Relaxed structures: P41212 TeO2(110) on I4/mmm Ca4P2O(101)

2 cells of TeO2(110) on 3 of Ca4P2O(101), with [1-1-1] along [1-3-1]; the film is strained by +3.0% and −0.4% in the plane and −0.4% along its normal. The learned potential PET-MAD placed the film on the substrate, for up to three pairs of terminations. DFT then relaxed up to 6 Å on each side of the interface, with the rest of the substrate held and the rest of the film rigid, and the same atoms of each slab alone.

The strained slab of P41212 TeO2(110) alone (96 O and 48 Te atoms), relaxed in r2SCAN+rVV10:
144
Lattice="-6.7244 -7.8317 0 6.7244 -7.8317 0 0 0 34.56" pbc="T T F"
O 0.348 -14.26 6.943
O 0.348 -6.43 6.944
Te 1.881 -13.316 7.382
Te -1.67 -7.029 7.393
Te 5.055 -7.028 7.393
Te 1.88 -5.486 7.382
O -3.802 -7.023 7.638
O 2.923 -7.024 7.638
O -1.761 -13.353 8.486
O -1.27 -8.428 8.52
O 5.455 -8.426 8.519
O -1.761 -5.522 8.486
O -4.43 -9.95 9.145
O 2.294 -9.949 9.145
O 1.457 -12.861 9.181
O 1.458 -5.03 9.181
O -0.254 -10.756 9.921
O -0.253 -2.923 9.921
O -2.901 -11.801 10.338
Te 1.814 -11.207 10.338
O -2.901 -3.97 10.337
Te 1.814 -3.375 10.338
Te -1.407 -9.396 10.497
Te 5.317 -9.396 10.497
Te -1.717 -13.233 10.605
Te -1.717 -5.401 10.605
Te -4.925 -7.519 10.73
Te 1.8 -7.519 10.73
O -2.86 -6.888 10.797
O 3.865 -6.888 10.797
O -0.182 -8.064 11.06
O -0.182 -0.232 11.061
O 1.405 -13.929 11.907
O -4.392 -8.932 11.882
O 2.332 -8.932 11.882
O 1.405 -6.098 11.907
O -1.162 -10.064 12.492
O -1.162 -2.232 12.491
O -1.985 -12.911 12.66
O -1.985 -5.079 12.66
O 0.482 -11.909 13.529
O -3.603 -10.924 13.517
O 3.121 -10.924 13.517
O 0.482 -4.078 13.529
Te -1.564 -11.417 13.744
Te -1.564 -3.586 13.744
Te 1.615 -13.38 13.933
Te -4.739 -9.457 13.925
Te 1.985 -9.457 13.925
Te 1.615 -5.548 13.933
Te -1.56 -7.503 14.113
Te 5.165 -7.503 14.113
O 0.48 -14.846 14.342
O -3.605 -7.991 14.324
O 3.119 -7.991 14.324
O 0.48 -7.014 14.342
O -1.163 -8.978 15.239
O 5.561 -8.978 15.239
O -1.968 -6.042 15.256
O 4.757 -6.042 15.256
O 1.402 -12.892 15.977
O -4.512 -9.958 15.965
O 2.212 -9.958 15.965
O 1.402 -5.06 15.977
O -2.88 -11.909 16.892
O -0.241 -10.924 16.88
O -2.88 -4.078 16.892
O -0.241 -3.092 16.88
Te 1.798 -11.417 17.107
Te 1.798 -3.586 17.107
Te -1.747 -13.38 17.295
Te -1.377 -9.457 17.287
Te -1.747 -5.548 17.295
Te -1.377 -1.626 17.287
Te -4.922 -7.503 17.476
Te 1.803 -7.503 17.476
O -0.243 -7.991 17.687
O 6.481 -7.991 17.687
O -2.882 -7.014 17.704
O 3.842 -7.014 17.704
O 1.395 -13.874 18.618
O -4.525 -8.978 18.601
O 2.199 -8.978 18.601
O 1.395 -6.042 18.618
O -1.96 -12.892 19.34
O -1.15 -9.958 19.328
O -1.96 -5.06 19.34
O -1.15 -2.126 19.328
O -3.603 -10.924 20.243
O 3.121 -10.924 20.243
O 0.482 -11.909 20.255
O 0.482 -4.078 20.255
Te -1.564 -11.417 20.469
Te -1.564 -3.586 20.469
Te -4.739 -9.457 20.65
Te 1.985 -9.457 20.65
Te 1.615 -13.38 20.658
Te 1.615 -5.548 20.658
Te -1.56 -7.503 20.838
Te 5.165 -7.503 20.838
O -3.605 -7.991 21.05
O 3.119 -7.991 21.05
O 0.48 -14.846 21.067
O 0.48 -7.014 21.067
O -1.139 -9 21.921
O 5.585 -9 21.921
O -1.966 -6.143 22.092
O 4.759 -6.143 22.092
O 1.259 -12.853 22.692
O -4.537 -10.001 22.679
O 2.188 -10.001 22.679
O 1.259 -5.021 22.692
O -2.947 -11.984 23.501
O -2.947 -4.153 23.501
O -0.265 -10.806 23.782
O -0.265 -2.974 23.782
Te 1.801 -11.442 23.857
Te 1.801 -3.611 23.857
Te -1.406 -9.315 23.993
Te 5.318 -9.315 23.993
Te -1.71 -13.306 24.101
Te -1.71 -5.475 24.101
Te -4.929 -7.292 24.242
Te 1.796 -7.292 24.242
O -0.22 -7.879 24.26
O 6.504 -7.879 24.26
O -2.866 -6.842 24.673
O 3.858 -6.842 24.673
O 1.295 -13.836 25.412
O -4.54 -8.945 25.404
O 2.184 -8.945 25.404
O 1.295 -6.004 25.412
O -1.879 -12.341 26.055
O -1.37 -9.423 26.117
O 5.355 -9.423 26.117
O -1.879 -4.509 26.055
O 0.696 -10.951 26.902
O 0.696 -3.119 26.902
Te -1.443 -10.95 27.2
Te -4.987 -9.404 27.204
Te 1.737 -9.404 27.204
Te -1.443 -3.118 27.2
O -3.461 -10.378 27.662
O 3.263 -10.378 27.662

The interface (60 Ca, 111 O, 30 P and 48 Te atoms), relaxed in r2SCAN+rVV10:
249
Lattice="-6.7244 -7.8317 0 6.7244 -7.8317 0 0 0 56" pbc="T T F"
Ca -4.494 -6.786 7.038
Ca -0.011 -6.786 7.038
Ca 4.471 -6.786 7.038
P -2.24 -12.042 7.583
P 2.242 -12.042 7.583
Ca -4.482 -10.269 7.626
Ca 0.001 -10.269 7.626
Ca 4.484 -10.269 7.626
P 0.001 -4.21 7.583
P -2.253 -8.018 8.342
P 2.23 -8.018 8.342
P -0.011 -0.186 8.342
Ca -0.002 -13.083 9.419
Ca -2.243 -5.252 9.419
Ca 2.24 -5.252 9.419
O 0 -10.5 9.947
O -2.242 -2.668 9.947
O 2.241 -2.668 9.947
Ca -2.241 -10.553 9.971
Ca 2.242 -10.553 9.971
Ca 0 -2.721 9.971
Ca -4.481 -8.144 10.698
Ca 0.002 -8.144 10.698
Ca 4.484 -8.144 10.698
P -4.484 -5.361 11.606
P -0.001 -5.361 11.606
P 4.481 -5.361 11.606
Ca 0 -11.173 12.12
Ca -2.241 -3.341 12.12
Ca 2.241 -3.341 12.12
P -2.241 -9.217 12.704
P 2.242 -9.217 12.704
P 0 -1.385 12.704
Ca 0 -14.306 13.523
Ca -2.241 -6.474 13.523
Ca 2.242 -6.474 13.523
Ca -2.241 -11.814 14.267
O 0 -11.814 14.267
Ca 2.242 -11.814 14.267
O -2.241 -3.983 14.267
Ca 0 -3.983 14.267
O 2.241 -3.983 14.267
Ca -4.483 -9.323 15.012
Ca 0 -9.323 15.012
Ca 4.483 -9.323 15.012
P -4.483 -6.58 15.831
P 0 -6.58 15.831
P 4.483 -6.58 15.831
Ca 0 -12.456 16.415
Ca -2.241 -4.624 16.415
Ca 2.241 -4.624 16.415
P -2.241 -10.5 16.999
P 2.242 -10.5 16.999
P 0 -2.668 16.999
Ca 0 -15.589 17.819
Ca -2.241 -7.757 17.819
Ca 2.242 -7.757 17.819
O 0 -13.097 18.563
Ca -4.483 -5.266 18.563
O -2.241 -5.266 18.563
Ca 0 -5.266 18.563
O 2.241 -5.266 18.563
Ca 4.483 -5.266 18.563
Ca 0 -10.606 19.307
Ca -2.241 -2.774 19.307
Ca 2.241 -2.774 19.307
P -4.483 -7.863 20.126
P 0 -7.863 20.126
P 4.483 -7.863 20.126
Ca 0 -13.739 20.71
Ca -2.241 -5.907 20.71
Ca 2.242 -5.907 20.71
P -2.241 -11.783 21.295
P 2.242 -11.783 21.295
P 0 -3.952 21.295
Ca -2.246 -9.024 22.099
Ca -0.012 -1.209 22.12
Ca 2.229 -9.028 22.168
Ca -4.493 -6.644 22.841
Ca 0.003 -6.605 22.83
Ca 4.482 -6.631 22.893
O -2.249 -6.471 22.892
O 2.251 -6.405 22.94
O -0.015 -14.207 22.994
Ca 0.015 -11.838 23.337
Ca -2.315 -4.048 23.449
Ca 2.238 -4.039 23.398
P -0.049 -9.156 24.126
P -4.458 -9.152 24.157
P 4.418 -9.124 24.264
Ca -2.189 -7.216 25.131
Ca 2.189 -7.105 25.273
Ca 0.059 -14.93 25.354
P 2.249 -12.937 25.38
P -0.076 -5.172 25.396
P -2.167 -13.026 25.749
Ca -0.062 -2.338 25.727
Ca -2.137 -10.139 26.086
Ca 1.882 -10.012 26.282
O 0.322 -0.626 26.998
O -2.318 -8.155 27.11
O 1.619 -8.058 27.055
O -3.877 -10.897 27.49
O -0.243 -10.476 27.537
Te -3.471 -5.282 27.574
Te 3.374 -4.847 27.848
O -1.074 -3.239 27.763
Te 0.097 -4.732 27.858
Ca -4.388 -8.614 27.982
O 2.144 -11.509 28.21
Ca -0.225 -8.155 28.232
Te 0.243 -12.014 28.442
O -4.559 -6.38 28.612
Ca -0.962 -1.149 28.652
O -0.851 -6.007 28.847
O -2.096 -12.068 29.286
O 4.689 -7.28 29.609
O -5.672 -8.857 29.902
O 1.346 -8.543 30.01
O 0.349 -11.358 30.252
O 0.447 -3.782 30.347
O -1.169 -9.095 30.716
O -3.733 -10.362 31.028
O 2.835 -10.436 31.097
O -1.28 -1.663 31.074
Te -2.546 -11.786 31.336
Te 0.928 -9.771 31.27
Te 4.376 -7.863 31.335
Te 0.838 -2.233 31.294
O 2.958 -5.377 31.517
Te -2.665 -3.97 31.513
Te -2.359 -7.943 31.562
Te 0.861 -5.98 31.58
O -3.804 -5.438 31.634
Te 0.816 -13.938 31.678
O -1.21 -6.489 31.892
O 5.649 -6.619 32.124
O 0.546 -12.474 32.844
O -5.229 -7.471 32.8
O 1.321 -7.42 32.79
O 0.493 -4.658 32.873
O -2.006 -8.589 33.384
O -2.786 -3.655 33.429
O -2.851 -11.403 33.516
O 4.71 -8.584 33.597
O -0.384 -10.491 34.448
O -4.469 -9.506 34.436
O 2.255 -9.506 34.436
O -0.384 -2.66 34.448
Te -2.431 -9.999 34.663
Te 4.294 -9.999 34.663
Te -5.605 -8.039 34.844
Te 1.119 -8.039 34.844
Te 0.749 -11.961 34.852
Te 0.749 -4.13 34.852
Te -2.426 -6.084 35.032
Te 4.299 -6.084 35.032
O -4.471 -6.573 35.243
O 2.253 -6.573 35.243
O -0.386 -13.428 35.261
O -0.386 -5.596 35.261
O -2.029 -7.56 36.157
O 4.695 -7.56 36.157
O -2.834 -4.624 36.175
O 3.891 -4.624 36.175
O 0.536 -11.474 36.896
O -5.378 -8.54 36.884
O 1.346 -8.54 36.884
O 0.536 -3.642 36.896
O -3.747 -10.491 37.811
O 2.978 -10.491 37.811
O -1.107 -9.506 37.799
O -1.107 -1.674 37.799
Te 0.931 -9.999 38.026
Te 0.932 -2.167 38.026
Te -2.613 -11.961 38.214
Te -2.243 -8.039 38.206
Te 4.481 -8.039 38.206
Te -2.613 -4.13 38.214
Te 0.936 -13.916 38.395
Te 0.936 -6.084 38.395
O -1.109 -6.573 38.606
O 5.615 -6.573 38.606
O -3.748 -5.596 38.623
O 2.976 -5.596 38.623
O 0.528 -12.456 39.537
O -5.391 -7.56 39.52
O 1.333 -7.56 39.52
O 0.528 -4.624 39.537
O -2.016 -8.54 40.247
O 4.708 -8.54 40.247
O -2.826 -11.474 40.258
O -2.826 -3.642 40.258
O -0.384 -10.491 41.173
O -4.469 -9.506 41.161
O 2.255 -9.506 41.161
O -0.384 -2.66 41.173
Te -2.431 -9.999 41.388
Te 4.294 -9.999 41.388
Te 0.749 -11.961 41.577
Te -5.605 -8.039 41.569
Te 1.119 -8.039 41.569
Te 0.749 -4.13 41.577
Te -2.426 -6.084 41.757
Te 4.299 -6.084 41.757
O -0.386 -13.428 41.986
O -4.471 -6.573 41.969
O 2.253 -6.573 41.969
O -0.386 -5.596 41.986
O -2.018 -7.507 42.939
O 4.706 -7.507 42.939
O -2.81 -4.628 42.91
O 3.915 -4.628 42.91
O 0.457 -11.478 43.6
O -5.353 -8.626 43.594
O 1.371 -8.626 43.594
O 0.457 -3.647 43.6
O -1.144 -9.501 44.434
O -1.144 -1.669 44.434
O -3.815 -10.581 44.568
O 2.909 -10.581 44.568
Te 0.872 -10.038 44.768
Te 0.872 -2.206 44.768
Te -2.299 -8.073 44.938
Te 4.426 -8.073 44.938
Te -2.648 -12.015 44.992
Te -2.648 -4.184 44.992
Te 0.842 -13.792 45.121
Te 0.842 -5.96 45.121
O -3.8 -5.637 45.252
O 2.924 -5.637 45.252
O -1.13 -6.715 45.482
O 5.595 -6.715 45.482
O 0.456 -12.462 46.297
O -5.309 -7.465 46.301
O 1.415 -7.465 46.301
O 0.456 -4.63 46.297
O -2.03 -8.836 46.972
O 4.694 -8.836 46.972
O -2.971 -11.565 47.067
O -2.971 -3.733 47.067
O -4.797 -9.573 47.864
O 1.928 -9.573 47.864
Te -2.909 -10.024 48.102
Te 3.815 -10.024 48.102
Te -5.469 -7.732 48.206
Te 1.255 -7.732 48.206
O -3.943 -7.074 48.899
O 2.781 -7.074 48.899

The strained slab of P41212 TeO2(110) alone (96 O and 48 Te atoms), relaxed in r2SCAN+rVV10:
144
Lattice="-6.7244 -7.8317 0 6.7244 -7.8317 0 0 0 34.56" pbc="T T F"
O -0.805 -11.188 6.527
O -0.804 -3.357 6.527
Te 0.667 -11.821 7.323
Te 0.667 -3.99 7.323
Te -1.925 -6.217 7.409
Te 4.798 -6.217 7.409
O -0.04 -13.619 7.693
O -0.04 -5.787 7.693
O -1.915 -7.746 8.441
O 4.809 -7.746 8.441
O -2.812 -5.015 8.495
O 3.912 -5.015 8.495
O 0.413 -11.452 9.184
O -5.356 -8.642 9.209
O 1.368 -8.642 9.209
O 0.413 -3.62 9.184
O -3.761 -10.744 9.997
O 2.963 -10.744 9.997
O -1.079 -9.645 10.257
O -1.079 -1.813 10.257
Te 0.996 -9.968 10.376
Te 0.997 -2.136 10.376
Te -2.226 -8.196 10.521
Te 4.499 -8.196 10.521
Te -2.584 -12.078 10.563
Te -2.584 -4.246 10.563
Te 0.976 -14.056 10.736
Te 0.976 -6.225 10.736
O -1.061 -6.768 10.927
O 5.663 -6.768 10.927
O -3.731 -5.68 11.03
O 2.993 -5.68 11.03
O 0.485 -12.647 11.9
O -5.328 -7.655 11.899
O 1.397 -7.655 11.899
O 0.484 -4.815 11.9
O -2.859 -11.51 12.541
O -2.859 -3.678 12.541
O -2.069 -8.648 12.587
O 4.655 -8.648 12.587
O -0.402 -10.594 13.522
O -4.487 -9.608 13.51
O 2.238 -9.608 13.51
O -0.402 -2.762 13.522
Te -2.448 -10.102 13.737
Te 4.277 -10.102 13.737
Te 0.732 -12.064 13.925
Te -5.622 -8.142 13.917
Te 1.102 -8.142 13.917
Te 0.732 -4.233 13.925
Te -2.443 -6.187 14.106
Te 4.281 -6.187 14.106
O -0.403 -13.531 14.334
O -4.488 -6.676 14.317
O 2.236 -6.676 14.317
O -0.403 -5.699 14.334
O -2.046 -7.663 15.231
O 4.678 -7.663 15.231
O -2.851 -4.727 15.248
O 3.873 -4.727 15.248
O 0.519 -11.577 15.97
O -5.396 -8.643 15.958
O 1.329 -8.643 15.958
O 0.519 -3.745 15.97
O -3.764 -10.594 16.884
O 2.961 -10.594 16.884
O -1.124 -9.608 16.872
O -1.124 -1.777 16.872
Te 0.914 -10.102 17.099
Te 0.914 -2.27 17.099
Te -2.631 -12.064 17.288
Te -2.26 -8.142 17.28
Te 4.464 -8.142 17.28
Te -2.631 -4.233 17.288
Te 0.919 -14.019 17.468
Te 0.919 -6.187 17.468
O -1.126 -6.676 17.68
O 5.598 -6.676 17.68
O -3.765 -5.699 17.697
O 2.959 -5.699 17.697
O 0.511 -12.558 18.611
O -5.409 -7.663 18.594
O 1.316 -7.663 18.594
O 0.511 -4.727 18.611
O -2.843 -11.577 19.332
O -2.033 -8.643 19.32
O 4.691 -8.643 19.32
O -2.843 -3.745 19.332
O -0.402 -10.594 20.247
O -4.487 -9.608 20.235
O 2.238 -9.608 20.235
O -0.402 -2.762 20.247
Te -2.448 -10.102 20.462
Te 4.277 -10.102 20.462
Te -5.622 -8.142 20.642
Te 1.102 -8.142 20.642
Te 0.732 -12.064 20.651
Te 0.732 -4.233 20.651
Te -2.443 -6.187 20.831
Te 4.281 -6.187 20.831
O -4.488 -6.676 21.042
O 2.236 -6.676 21.042
O -0.403 -13.531 21.059
O -0.403 -5.699 21.059
O -2.035 -7.61 22.012
O 4.689 -7.61 22.012
O -2.827 -4.731 21.983
O 3.897 -4.731 21.983
O 0.44 -11.581 22.673
O -5.37 -8.729 22.667
O 1.354 -8.729 22.667
O 0.44 -3.749 22.673
O -1.161 -9.604 23.508
O -1.161 -1.772 23.508
O -3.832 -10.683 23.641
O 2.892 -10.683 23.641
Te 0.855 -10.141 23.841
Te 0.855 -2.309 23.841
Te -2.316 -8.176 24.012
Te 4.408 -8.176 24.012
Te -2.666 -12.118 24.066
Te -2.666 -4.287 24.066
Te 0.825 -13.895 24.195
Te 0.825 -6.063 24.195
O -3.817 -5.74 24.326
O 2.907 -5.74 24.326
O -1.147 -6.818 24.555
O 5.577 -6.818 24.555
O 0.439 -12.565 25.371
O -5.326 -7.568 25.375
O 1.398 -7.568 25.375
O 0.439 -4.733 25.371
O -2.047 -8.939 26.046
O 4.677 -8.939 26.046
O -2.989 -11.667 26.141
O -2.989 -3.836 26.141
O -4.814 -9.676 26.937
O 1.91 -9.676 26.937
Te -2.926 -10.127 27.176
Te 3.798 -10.127 27.176
Te -5.486 -7.835 27.28
Te 1.238 -7.835 27.28
O -3.96 -7.177 27.973
O 2.764 -7.177 27.973

The interface (60 Ca, 111 O, 30 P and 48 Te atoms), relaxed in r2SCAN+rVV10:
249
Lattice="-6.7244 -7.8317 0 6.7244 -7.8317 0 0 0 56" pbc="T T F"
Ca -2.247 -9.398 6.648
Ca 2.236 -9.398 6.648
Ca -0.006 -1.566 6.648
O -4.489 -8.831 6.748
O -0.006 -8.831 6.748
O 4.477 -8.831 6.748
Ca -4.49 -6.866 7.866
Ca -0.007 -6.866 7.866
Ca 4.476 -6.866 7.866
P -2.242 -11.869 8.352
P 2.241 -11.869 8.352
P -0.001 -4.037 8.352
Ca -4.484 -10.081 8.702
Ca -0.001 -10.081 8.702
Ca 4.482 -10.081 8.702
P -2.247 -7.919 9.412
P 2.236 -7.919 9.412
P -0.005 -0.087 9.412
Ca 0.001 -12.978 10.279
Ca -2.241 -5.147 10.279
Ca 2.242 -5.147 10.279
Ca -2.241 -10.484 10.955
O 0 -10.476 10.955
Ca 2.241 -10.484 10.955
Ca 0 -2.652 10.955
O -2.241 -2.644 10.955
O 2.241 -2.644 10.955
Ca -4.483 -8.04 11.686
Ca 0 -8.04 11.686
Ca 4.483 -8.04 11.686
P -4.483 -5.297 12.505
P 0 -5.297 12.505
P 4.483 -5.297 12.505
Ca 0 -11.173 13.089
Ca -2.241 -3.341 13.089
Ca 2.241 -3.341 13.089
P -2.241 -9.217 13.674
P 2.242 -9.217 13.674
P 0 -1.385 13.674
Ca 0 -14.306 14.493
Ca -2.241 -6.474 14.493
Ca 2.242 -6.474 14.493
Ca -2.241 -11.814 15.237
O 0 -11.814 15.237
Ca 2.242 -11.814 15.237
O -2.241 -3.983 15.237
Ca 0 -3.983 15.237
O 2.241 -3.983 15.237
Ca -4.483 -9.323 15.981
Ca 0 -9.323 15.981
Ca 4.483 -9.323 15.981
P -4.483 -6.58 16.801
P 0 -6.58 16.801
P 4.483 -6.58 16.801
Ca 0 -12.456 17.385
Ca -2.241 -4.624 17.385
Ca 2.241 -4.624 17.385
P -2.241 -10.5 17.969
P 2.242 -10.5 17.969
P 0 -2.668 17.969
Ca 0 -15.589 18.788
Ca -2.241 -7.757 18.788
Ca 2.242 -7.757 18.788
O 0 -13.097 19.533
Ca -4.483 -5.266 19.533
O -2.241 -5.266 19.533
Ca 0 -5.266 19.533
O 2.241 -5.266 19.533
Ca 4.483 -5.266 19.533
Ca 0 -10.606 20.277
Ca -2.241 -2.774 20.277
Ca 2.241 -2.774 20.277
P -4.483 -7.863 21.096
P 0 -7.863 21.096
P 4.483 -7.863 21.096
Ca 0 -13.739 21.68
Ca -2.241 -5.907 21.68
Ca 2.242 -5.907 21.68
P -2.258 -11.768 22.234
P 2.261 -11.776 22.239
P 0.011 -4.014 22.234
Ca -2.262 -9.033 23.038
Ca 2.274 -9.016 22.984
Ca 0.025 -1.321 22.981
Ca 4.474 -6.56 23.745
O 2.26 -6.625 23.847
Ca -4.495 -6.506 23.776
O 0 -14.033 23.919
Ca 0.033 -6.573 23.907
O -2.24 -6.437 23.975
Ca -0.052 -11.767 24.534
Ca 2.362 -4.06 24.549
Ca -2.157 -4.003 24.463
P 4.581 -9.146 25.002
P -4.585 -9.073 25.081
P -0.113 -9.053 25.292
Ca -0.115 -15.185 25.825
Ca 2.368 -7.704 25.983
Ca -2.409 -7.513 26.018
P 4.444 -5.379 26.487
P -4.185 -5.061 26.485
P 0.379 -5.116 26.604
Ca 0.978 -2.256 27.655
O -6.585 -7.905 27.878
Te 2.498 -5.15 27.968
O 1.669 -8.016 28.166
O 2.808 -3.275 28.243
Te -0.175 -7.676 28.374
Te 1.696 -13.468 28.584
O 0.503 -12.025 28.762
Ca 1.861 -10.203 28.914
Ca -1.682 -11.297 29.149
Te 5.457 -8.007 29.088
O -0.258 -9.292 29.489
O -0.036 -6.428 29.837
O -0.124 -1.488 29.888
O -0.804 -14.251 30
O -3.776 -4.901 30.108
O 3.784 -10.072 30.253
O 3.149 -5.011 30.584
O -2.917 -10.058 30.705
O 1.371 -10.765 31.241
O -1.332 -4.33 31.181
Te 3.496 -11.475 31.432
O 1.235 -3.226 31.425
O -1.209 -11.96 31.522
Te -0.159 -5.745 31.716
Te -3.493 -11.45 31.799
Te -0.259 -13.529 31.92
Te 0.064 -9.605 31.895
Te -3.42 -7.655 32.032
Te 0.047 -1.862 31.955
O -5.497 -8.237 32.135
O 1.213 -8.107 32.109
Te 3.274 -7.552 32.076
O -1.414 -7.082 32.196
O 5.249 -7.022 32.528
O 3.65 -9.044 33.186
O -3.892 -6.229 33.186
O -2.968 -9.006 33.255
O 2.725 -6.209 33.261
O 0.416 -10.146 33.837
O -0.449 -5.062 33.842
O -0.406 -12.986 33.926
O 0.472 -2.253 33.959
O -2.065 -11.048 34.839
O -2.065 -3.216 34.839
O 2.02 -12.034 34.851
O 2.02 -4.202 34.851
Te -0.026 -11.542 35.065
Te -0.026 -3.71 35.065
Te -3.201 -9.582 35.246
Te 3.524 -9.582 35.246
Te -3.571 -5.672 35.254
Te 3.153 -5.672 35.254
Te -0.021 -15.459 35.434
Te -0.021 -7.627 35.434
O -2.067 -8.115 35.646
O 4.658 -8.115 35.646
O -4.706 -7.139 35.663
O 2.018 -7.139 35.663
O -0.429 -13.998 36.577
O 0.375 -9.103 36.56
O -0.429 -6.167 36.577
O 0.375 -1.271 36.56
O -2.974 -10.082 37.287
O 3.75 -10.082 37.287
O -3.784 -5.185 37.298
O 2.94 -5.185 37.298
O -1.342 -12.034 38.213
O 1.297 -11.048 38.201
O -1.342 -4.202 38.213
O 1.297 -3.216 38.201
Te -3.388 -11.542 38.428
Te 3.336 -11.542 38.428
Te -0.209 -13.504 38.617
Te 0.161 -9.582 38.609
Te -0.209 -5.672 38.617
Te 0.161 -1.75 38.609
Te -3.384 -7.627 38.797
Te 3.341 -7.627 38.797
O -5.429 -8.116 39.008
O 1.295 -8.115 39.008
O -1.344 -7.139 39.026
O 5.381 -7.139 39.026
O -2.987 -9.103 39.922
O 3.737 -9.103 39.922
O -3.792 -6.167 39.94
O 2.933 -6.167 39.94
O 0.388 -10.082 40.649
O 0.388 -2.251 40.649
O -0.422 -13.016 40.661
O -0.422 -5.185 40.661
O 2.02 -12.034 41.576
O -2.065 -11.048 41.564
O 2.02 -4.202 41.576
O -2.065 -3.216 41.564
Te -0.026 -11.542 41.79
Te -0.026 -3.71 41.79
Te -3.201 -9.582 41.971
Te 3.524 -9.582 41.971
Te -3.571 -5.672 41.979
Te 3.153 -5.672 41.979
Te -0.021 -15.459 42.159
Te -0.021 -7.627 42.159
O -2.067 -8.115 42.371
O 4.658 -8.115 42.371
O -4.706 -7.139 42.388
O 2.018 -7.139 42.388
O -0.405 -14.002 43.312
O 0.386 -9.05 43.341
O -0.405 -6.171 43.312
O 0.386 -1.218 43.341
O -2.949 -10.168 43.996
O 3.776 -10.168 43.996
O -3.863 -5.189 44.002
O 2.862 -5.189 44.002
O 1.261 -11.044 44.836
O 1.261 -3.212 44.836
O -1.411 -12.123 44.97
O -1.411 -4.291 44.97
Te -3.448 -11.581 45.17
Te 3.276 -11.581 45.17
Te 0.106 -9.615 45.34
Te 0.106 -1.784 45.34
Te -0.244 -13.558 45.395
Te -0.244 -5.726 45.395
Te -3.478 -7.503 45.523
Te 3.246 -7.503 45.523
O -1.396 -7.179 45.654
O 5.329 -7.179 45.654
O -5.45 -8.257 45.884
O 1.275 -8.257 45.884
O -2.905 -9.007 46.703
O 3.82 -9.007 46.703
O -3.864 -6.173 46.7
O 2.86 -6.173 46.7
O 0.374 -10.378 47.374
O 0.374 -2.547 47.374
O -0.567 -13.107 47.469
O -0.567 -5.276 47.469
O -2.392 -11.116 48.266
O -2.393 -3.284 48.266
Te -0.505 -11.567 48.505
Te -0.505 -3.735 48.505
Te -3.065 -9.275 48.609
Te 3.66 -9.275 48.609
O -1.539 -8.617 49.302
O 5.186 -8.617 49.302
